Relaxed structures: amorphous Ge21P15Te35Se29

A learned potential made each cell by melting and quenching, and DFT then relaxed it at 0 K.

A cell of the glass, with its volume free (Ge20P14Se28Te34), relaxed in r2SCAN+rVV10:
96
Lattice="14.2863 0 0 0 14.2863 0 0 0 14.2863" pbc="T T T"
Ge 6.001 1.561 0.153
Se 3.634 1.891 0.576
Te 10.252 13.323 0.602
Te 13.198 1.251 0.723
Ge 2.877 13.937 0.695
Se 11.599 9.467 1.067
Ge 7.762 13.452 1.212
Se 8.046 5.96 1.327
P 8.102 8.217 1.254
P 0.665 13.907 1.517
Ge 13.046 11.332 1.666
Te 6.072 11.359 1.752
Te 0.354 7.862 1.982
Se 7.074 1.186 2.264
Te 3.103 8.288 2.446
Se 10.714 3.457 2.633
Ge 9.909 8.862 2.655
Se 0.401 3.688 2.881
P 0.819 11.177 2.938
Te 3.953 12.933 2.896
Te 11.613 13.15 2.994
Te 5.292 4.601 3.188
P 2.127 5.035 3.326
Ge 9.347 5.324 3.269
Se 1.476 0.174 3.649
Se 10.873 7.047 3.82
P 0.119 9.401 3.991
Ge 6.799 10.462 4.15
Se 9.189 10.665 4.112
Te 6.057 7.993 4.486
P 0.231 12.664 4.517
Te 9.234 0.235 4.733
P 3.443 3.793 4.662
Ge 10.649 2.409 4.797
Se 12.568 9.602 4.987
Te 7.682 4.519 5.109
Ge 1.238 6.253 5.224
Se 12.781 1.472 5.321
Ge 0.16 3.25 5.328
Se 1.862 8.656 5.274
Se 5.952 12.026 5.766
Te 13.091 5.503 6.031
Se 1.634 12.072 6.209
Te 6.196 1.687 6.258
Te 10.155 4.222 6.619
Te 3.214 5.336 6.747
Ge 7.003 8.386 6.9
Te 9.586 8.635 7.02
Se 12.086 12.55 7.289
Te 1.996 1.494 7.48
Te 8.478 0.863 7.656
Ge 6.061 10.554 7.661
Ge 14.256 11.852 7.96
Ge 4.551 1.455 8.169
Te 11.972 0.649 8.29
Se 13.962 9.552 8.436
Te 6.022 6.673 8.549
Se 3.79 10.312 8.532
Ge 0.973 4.231 8.758
Se 7.628 11.726 9.061
Te 10.094 6.959 9.164
Se 4.61 13.699 9.414
Ge 2.329 0.086 9.625
Se 4.929 3.402 9.58
Se 0.808 6.623 9.653
Te 11.535 3.664 9.816
Se 7.749 2.011 10.016
Ge 7.8 7.652 10.149
Te 12.067 10.162 10.073
Se 0.611 12.818 10.089
P 2.85 3.557 10.397
P 4.003 9.209 10.578
Ge 7.507 10.03 10.713
Te 11.086 14.004 10.877
Ge 9.855 1.99 11.023
Te 13.814 2.685 11.043
P 2.002 9.771 11.502
Se 2.498 1.609 11.567
P 3.261 5.384 11.606
P 1.188 6.144 11.805
Se 5.414 10.437 11.876
Se 7.299 6.876 12.319
Te 12.812 8.709 12.301
Se 9.136 10.426 12.422
Te 11.058 6.59 12.654
P 1.679 8.099 12.891
Se 3.17 12.859 12.86
Te 6.792 13.753 13.107
Te 6.835 3.662 13.191
Te 9.48 2.94 13.42
Ge 9.065 8.186 13.364
P 2.059 10.937 13.472
Te 13.97 11.842 13.485
Te 14.069 3.55 13.731
Te 3.553 4.91 14.084
Te 3.978 7.74 14.084

A cell of the glass, with its volume free (Ge21P16Se29Te35), relaxed in r2SCAN+rVV10:
101
Lattice="14.5834 0 0 0 14.5834 0 0 0 14.5834" pbc="T T T"
Te 3.812 2.313 0.463
P 12.343 4.83 0.588
Ge 12.651 9.375 0.735
Se 7.488 8.868 0.776
Te 9.497 5.07 0.906
Te 4.825 14.451 0.927
Se 10.484 13.823 0.964
Se 14.422 7.957 1.373
Ge 9.49 7.735 1.791
Se 7.349 12.034 2.053
Te 1.36 2.444 2.359
Te 7.73 1.708 2.502
Se 11.719 2.022 2.523
Te 14.23 13.102 2.539
Se 11.326 9.965 2.64
Ge 8.777 13.84 2.656
Se 4.372 7.841 2.808
Ge 9.758 3.333 2.943
Se 3.745 11.296 2.942
Te 5.016 3.819 3.618
Se 12.132 6.572 3.702
Ge 13.142 11.114 3.801
Se 8.231 7.465 3.89
Ge 5.831 11.908 3.917
Ge 13.632 2.536 4.022
Te 1.056 5.952 3.974
Te 2.631 0.902 4.246
Ge 3.694 6.054 4.239
P 3.669 9.443 4.316
Se 0.185 9.475 4.443
P 10.11 13.235 4.528
Ge 0.537 14.044 4.816
Ge 10.127 6.755 5.001
Se 5.772 14.042 5.015
Ge 12.653 4.626 5.059
Te 9.974 4.157 5.59
Te 5.828 9.947 5.585
Se 13.453 0.913 5.804
Se 8.84 11.755 5.773
Te 9.706 0.651 5.927
Te 6.185 3.013 5.969
Se 12.486 11.706 6.029
Se 2.213 3.717 6.301
P 0.652 6.788 6.33
Se 4.03 6.798 6.507
Ge 0.005 10.665 6.507
Te 1.871 12.495 6.48
Ge 7.638 13.703 6.486
Se 10.318 8.02 7.019
Se 13.527 5.461 7.141
P 2.235 5.713 7.449
Ge 4.077 2.856 7.485
Se 3.744 0.642 8.218
Te 7.821 5.225 8.578
Te 10.452 6.118 8.677
Se 11.528 1.994 8.808
Te 14.13 9.525 8.786
Te 3.881 10.474 8.784
Te 11.072 12.874 8.869
Se 0.35 2.693 8.954
Te 7.47 10.707 9.01
Te 7.038 13.579 9.046
Se 4.537 4.356 9.286
Ge 7.647 1.859 9.442
Ge 1.892 1.059 9.674
Te 6.781 7.575 9.681
Te 2.017 8.635 9.725
Te 0.691 13.278 9.664
Te 10.176 10.491 9.808
P 9.935 1.639 10.332
Ge 13.358 1.682 10.497
Te 0.396 5.96 10.785
Te 3.615 12.127 11.124
Ge 10.54 14.039 11.149
Ge 4.498 3.148 11.343
P 12.648 5.713 11.44
Te 8.556 7.769 11.746
Se 2.676 1.676 11.842
P 10.113 3.351 11.777
Te 6.776 1.955 11.943
P 12.34 3.564 11.858
Ge 14.389 13.277 12.11
Se 8.672 13.123 12.359
Te 4.468 8.54 12.741
Te 3.806 5.237 12.823
Se 0.077 10.936 12.808
P 12.203 13.905 12.787
Te 5.529 11.132 12.931
P 11.578 11.782 13.086
P 12.681 6.382 13.584
Ge 6.705 7.526 13.627
Se 11.404 8.228 13.562
Se 10.246 2.129 13.723
P 0.242 6.838 13.906
P 12.416 2.919 14.013
Te 0.762 0.074 14.089
Te 2.984 12.83 14.089
P 9.709 12.178 14.202
Te 6.061 5.124 14.424
Se 0.263 4.629 14.512
P 13.251 11.467 14.521

A cell of the glass, with its volume free (Ge21P14Se29Te35), relaxed in r2SCAN+rVV10:
99
Lattice="14.5821 0 0 0 14.5821 0 0 0 14.5821" pbc="T T T"
Ge 8.995 4.008 0.106
Te 7.556 7.637 0.154
Te 11.284 5.266 0.382
P 12.758 11.538 0.423
Se 3.225 2.229 0.729
Ge 5.96 13.295 0.798
Te 2.803 8.385 0.957
Se 8.229 13.918 0.96
Te 0.274 0.121 1.118
Ge 3.285 10.932 1.243
Se 5.677 10.977 1.177
Te 0.056 8.671 1.256
P 0.105 12.207 1.284
Se 11.212 8.442 1.42
Se 0.751 4.93 1.844
Te 5.094 5.704 2.084
Ge 3.048 4.125 2.214
P 11.831 11.929 2.412
Te 7.705 4.325 2.458
Se 8.503 10.415 2.469
Se 4.957 14.546 2.532
P 10.74 10.08 2.899
Te 13.163 1.161 2.985
Se 2.48 11.651 3.362
Te 10.427 3.386 3.479
Ge 13.707 11.316 3.908
Te 14.32 5.549 4.043
Te 14.56 8.514 3.971
P 2.108 1.184 4.06
Ge 4.406 12.844 4.093
Se 3.217 3.16 4.404
Se 5.335 9.41 4.458
Ge 8.155 11.227 4.677
Se 9.362 13.288 4.668
P 0.11 1.664 4.978
Te 6.891 2.233 4.95
Te 10.159 7.567 5.018
P 9.349 2.137 5.323
P 5.888 11.408 5.336
Se 3.151 6.741 5.945
P 14.186 14.289 5.911
Te 3.29 14.471 5.876
Se 6.442 5.894 5.957
Te 12.6 10.943 6.349
Ge 3.989 8.92 6.377
Ge 10.926 12.868 6.422
Ge 8.757 5.986 6.493
Te 8.975 9.587 6.535
Se 12.111 0.365 6.554
Te 12.071 3.879 6.721
P 9.573 3.751 6.847
Te 2.246 10.754 6.753
Te 6.943 1.005 7.442
Se 14.493 7.689 7.401
Te 1.275 3.83 7.669
Ge 1.884 6.366 7.949
Ge 6.265 6.751 8.154
Te 0.887 14.322 8.163
Se 5.406 8.97 8.325
Te 9.21 12.675 8.382
Se 8.578 6.736 8.777
Te 8.337 2.974 8.872
Te 12.505 7.402 8.996
Ge 12.515 4.789 9.158
Ge 2.452 10.004 9.325
Se 4.914 5.225 9.442
Se 5.389 13.142 9.673
P 0.145 4.392 9.796
P 3.354 6.817 9.857
Te 10.843 11.093 9.957
Te 13.61 0.355 10.142
Te 2.992 12.433 10.435
Te 0.103 10.873 10.47
Ge 0.367 2.376 11.018
Se 11.103 4.216 10.994
Se 2.738 2.024 11.284
P 2.126 5.664 11.3
P 0.568 7.238 11.325
Se 8.671 13.93 11.611
Ge 6.196 12.291 11.76
Se 10.734 8.024 11.937
Te 4.651 9.927 12.124
Te 6.445 7.895 12.217
Ge 10.34 12.281 12.241
Ge 11.776 5.953 12.517
Te 1.236 9.381 12.54
Te 7.644 4.528 12.556
Te 6.302 2.091 12.852
Se 14.073 6.323 13.074
Se 14.523 2.876 13.306
Ge 2.328 3.192 13.343
Se 3.275 5.42 13.254
Se 5.031 13.913 13.288
Ge 8.357 0.669 13.607
Se 8.945 10.912 13.616
Te 12.198 13.557 13.6
Ge 9.805 8.747 14.023
Te 1.842 12.258 14.022
Se 10.204 1.987 14.207

A cell of the glass, with its volume free (Ge21P16Se29Te35), relaxed in r2SCAN+rVV10:
101
Lattice="14.7 0 0 0 14.7 0 0 0 14.7" pbc="T T T"
Te 3.727 1.006 0.041
Te 3.931 9.768 0.273
Te 10.11 11.424 0.304
Ge 2.014 5.852 0.35
Te 5.266 13.385 0.732
Se 1.404 3.569 0.79
Se 14.635 11.076 0.918
Te 7.422 10.59 0.954
Ge 2.156 10.804 1.707
Te 8.761 3.63 1.978
Se 13.584 5.704 2.17
Se 2.912 6.796 2.327
Te 2.307 0.732 2.435
Ge 3.14 12.976 2.402
Se 10.676 14.631 2.388
Te 11.77 8.594 2.525
Se 6.735 6.666 2.708
Ge 0.172 3.839 2.81
Ge 8.77 1.239 2.995
Se 13.352 1.99 2.99
Te 6.5 14.695 3.1
Se 5.009 3.296 3.423
Ge 7.05 4.54 3.749
Ge 3.419 5.019 3.809
Se 1.44 9.893 3.823
Se 8.975 10.891 3.997
Ge 13.012 6.914 4.154
Se 5.553 9.829 4.29
Ge 11.182 10.206 4.418
Se 12.672 12.077 4.593
Ge 11.07 13.838 4.607
Se 1.541 3.853 4.743
Ge 5.908 7.529 4.74
Se 3.746 12.81 4.697
Ge 3.381 10.461 5.039
P 13.762 1.707 5.2
Se 0.548 14.638 5.229
Te 8.066 1.459 5.445
Te 8.835 12.925 5.607
Te 12.117 4.983 5.736
Se 4.046 6.379 5.675
Te 0.406 7.484 5.686
Se 11.815 0.905 6.05
P 7.908 4.894 5.996
Se 11.272 8.686 6.241
Se 7.692 7.144 6.281
Se 3.818 1.289 6.773
P 6.23 3.861 7.019
Ge 1.569 0.665 7.288
Te 2.899 9.739 7.484
Te 5.635 12.53 7.561
Te 13.55 6.309 7.683
P 5.348 10.029 7.916
Se 0.427 2.655 7.995
Ge 11.213 10.021 8.185
Te 8.835 11.109 8.417
Se 13.124 11.431 8.413
P 6.578 0.794 8.596
P 7.237 2.919 8.733
Te 4.65 4.981 8.85
P 4.422 1.287 9.003
Te 9.715 2.786 8.984
Te 1.5 13.405 8.999
Te 9.717 14.652 9.139
Ge 4.055 13.686 9.303
Te 8.625 6.653 9.863
Se 11.445 8.679 10.145
Ge 8.014 9.208 10.124
Ge 0.001 2.363 10.312
Te 5.385 9.464 10.349
Te 0.812 8.669 10.384
Ge 13.357 10.09 10.393
P 7.617 0.192 10.528
P 6.38 4.028 10.491
Te 12.976 4.303 10.663
P 6.962 12.736 10.682
Te 13.333 0.121 10.821
Te 2.543 5.157 11.095
Se 4.856 13.192 11.504
Se 5.495 2.41 11.76
Te 1.976 2.106 12.04
P 8.702 9.593 12.398
Se 13.071 11.272 12.416
Te 7.74 6.444 12.456
P 9.728 11.564 12.548
Se 1.974 12.597 12.694
Ge 0.624 14.574 12.705
P 1.57 8.794 12.796
P 7.687 12.471 12.803
Te 9.24 3.362 12.982
Ge 12.39 1.12 13.144
Se 11.425 7.301 13.127
P 6.817 10.423 13.227
Te 12.915 3.68 13.314
Ge 0.502 10.844 13.342
Te 3.949 5.744 13.357
Te 9.897 0.67 13.59
P 9.463 7.914 13.716
Te 6.784 2.921 14.082
Te 0.062 7.369 14.197
Se 13.813 14.586 14.593

A cell of the glass, with its volume free (Ge21P14Se29Te35), relaxed in r2SCAN+rVV10:
99
Lattice="14.5969 0 0 0 14.5969 0 0 0 14.5969" pbc="T T T"
Te 6.11 1.37 0.042
Te 4.837 12.899 0.238
Te 2.442 8.655 0.273
Te 3.228 4.348 0.826
Te 13.462 6.218 0.762
Ge 0.612 10.394 0.758
Ge 13.027 3.703 1.149
Te 10.382 13.649 1.13
P 10.594 11.177 1.308
Se 1.43 12.582 1.256
Ge 4.73 2.503 1.931
Te 8.111 6.441 2.041
P 12.622 14.545 2.05
Se 0.354 2.863 2.275
Te 10.821 3.258 2.52
Se 14.005 9.409 2.575
Te 5.565 7.107 2.703
Te 4.732 11.563 2.879
Ge 12.27 10.957 2.956
Se 3.499 0.823 3.137
Te 7.361 10.857 3.184
Se 6.465 3.181 3.434
Ge 7.676 13.51 3.543
Se 13.289 13.027 3.616
P 11.716 1.248 3.657
Ge 13.745 2.313 4.242
Ge 5.275 5.016 4.313
Se 8.83 7.397 4.363
Se 2.918 4.491 4.494
P 11.07 7.86 4.46
Se 11.072 10.132 4.857
Se 9.883 13.373 4.89
Ge 3.175 2.187 5.059
Te 0.837 0.786 5.622
Se 13.676 4.247 5.605
Te 3.355 8.548 5.634
Ge 4.826 11.483 5.69
Se 6.455 13.405 5.957
Te 0.996 9.754 6.297
Te 9.439 1.47 6.385
Se 6.251 5.485 6.437
Se 2.992 12.977 6.45
Se 4.866 1.805 6.647
Se 10.841 7.047 6.598
Ge 8.552 12.579 6.658
Te 0.429 7.213 7.384
P 12.688 3.331 7.455
Te 5.196 9.48 7.452
Se 12.679 13.814 7.512
Se 8.585 10.407 7.609
Ge 4.897 3.975 7.696
Ge 13.975 1.307 7.854
Ge 12.626 7.842 7.99
Se 8.822 3.416 8.121
Se 2.714 4.71 8.089
P 8.919 14.388 8.121
Se 12.671 10.208 8.379
Ge 3.358 13.429 8.775
Ge 10.449 10.481 9.149
P 7.022 0.38 9.177
Te 13.974 4.625 9.241
Ge 11.033 14.117 9.183
Te 8.144 7.109 9.314
P 2.964 1.127 9.562
Te 5.84 12.792 9.628
Se 12.128 6.369 9.827
Te 1.615 11.792 9.802
Se 5.687 3.581 9.865
Te 0.571 1.123 10.231
Se 11.727 1.55 10.221
Ge 9.539 2.597 10.212
Ge 3.181 3.632 10.275
Te 3.211 8.768 10.549
Te 10.04 8.457 10.747
Se 10.439 12.338 10.655
P 4.676 6.721 10.917
P 6.572 7.851 11.12
Te 8.075 0.787 11.409
Se 14.077 8.966 11.841
Te 4.08 0.835 11.885
Se 9.562 4.185 11.98
Te 6.892 10.491 12.09
Te 1.566 5.353 12.209
Te 2.895 11.688 12.248
P 11.801 4.48 12.311
Ge 1.587 7.934 12.457
Te 13.467 13.052 12.721
P 7.068 6.831 13.015
P 4.836 6.575 13.15
P 4.669 4.349 13.328
Te 1.923 1.286 13.503
Te 12.638 2.407 13.536
Ge 13.613 10.604 13.492
Ge 1.315 13.325 13.546
Te 7.375 12.689 13.82
Te 11.077 6.202 14.045
Se 6.76 3.875 14.132
Se 11.346 10.023 14.118
Te 7.507 8.927 14.37

A cell of the glass, with its volume free (Ge21P16Se29Te35), relaxed in r2SCAN+rVV10:
101
Lattice="14.8367 0 0 0 14.8367 0 0 0 14.8367" pbc="T T T"
Ge 1.719 4.98 0.032
Se 1.542 14.828 0.085
Ge 12.905 4.726 0.341
P 7.514 11.985 0.309
Te 4.26 5.091 0.606
Te 7.678 5.658 0.872
Te 11.105 2.913 1.006
Se 0.034 3.742 1.278
P 6.284 10.447 1.283
Se 13.807 12.309 1.313
Se 12.249 6.747 1.424
P 6.272 13.54 1.364
Se 10.657 10.199 1.477
Se 10.21 14.161 1.801
Ge 9.18 12.03 1.98
Se 3.035 11.852 2.074
Se 7.314 8.785 2.268
P 5.2 11.964 2.589
P 6.686 2.481 2.761
Ge 4.743 3.87 2.863
Se 1.352 7.312 2.995
Te 2.698 2.348 3.432
Te 8.168 4.276 3.589
Ge 12.334 5.963 3.653
Te 4.237 0.033 3.767
Se 11.643 3.661 4.117
Se 8.092 12.075 4.081
Te 14.029 1.78 4.49
Te 14.714 10.196 4.508
Te 5.339 5.758 4.59
Ge 14.614 6.428 4.559
P 12.47 14.582 4.564
Te 10.401 7.364 4.735
Ge 7.688 9.644 4.668
Ge 2.823 6.456 4.755
Te 6.272 1.39 4.976
Se 5.335 10.238 5.208
Te 1.016 14.46 5.225
Se 1.209 4.737 5.396
Se 11.114 11.56 5.433
Te 10.38 0.604 5.737
Ge 13.39 11.64 6.145
P 13.674 13.951 6.323
Te 14.149 8.205 6.43
Se 2.665 8.135 6.457
Te 12.118 3.999 6.684
P 4.88 8.595 6.723
Ge 10.323 5.913 6.907
Ge 10.382 13.196 7.005
Se 8.08 5.171 7.096
Te 3.23 1.096 7.674
Se 4.014 11.988 7.679
Te 7.94 12.321 7.769
Te 9.504 9.763 8.364
P 7.337 8.421 8.526
P 4.205 9.829 8.454
Te 0.819 3.518 8.584
Te 13.465 10.906 8.635
Se 11.054 7.493 8.689
Te 13.978 5.759 8.761
P 1.647 14.252 8.809
Te 12.273 13.519 9.003
Se 7.11 1.808 9.304
Ge 7.9 4.076 9.26
P 2.543 12.324 9.391
Se 10.365 0.916 9.518
Te 4.617 2.332 9.737
P 6.066 9.929 9.659
P 6.309 5.635 9.974
Te 14.115 1.826 10.164
Te 7.21 13.248 10.294
P 7.653 7.293 10.419
Te 10.21 4.016 10.464
Te 0.244 7.694 10.46
Ge 9.87 6.584 10.628
Se 11.031 12.358 10.998
Ge 9.514 14.191 11.014
Te 1.462 0.324 11.134
Se 4.906 8.712 11.22
Te 3.878 12.886 11.448
Se 5.777 5.102 12.182
Te 14.826 12.161 12.209
Te 1.729 4.089 12.411
Ge 0.131 6.104 12.467
Te 8.716 9.951 12.513
Se 12.731 5.217 12.84
Te 10.475 7.815 12.902
Te 13.072 9.989 12.919
Ge 2.465 11.071 12.897
Ge 6.561 8.521 12.985
P 7.452 6.313 13.115
Se 9.068 14.682 13.302
Se 12.741 0.378 13.757
Te 8.883 3.501 14.406
Se 0.866 7.2 14.42
Ge 10.972 13.743 14.396
Ge 14.437 13.69 14.356
Se 4.909 14.213 14.548
Se 4.948 9.615 14.55
Ge 2.922 12.841 14.696
Ge 12.011 11.45 14.821
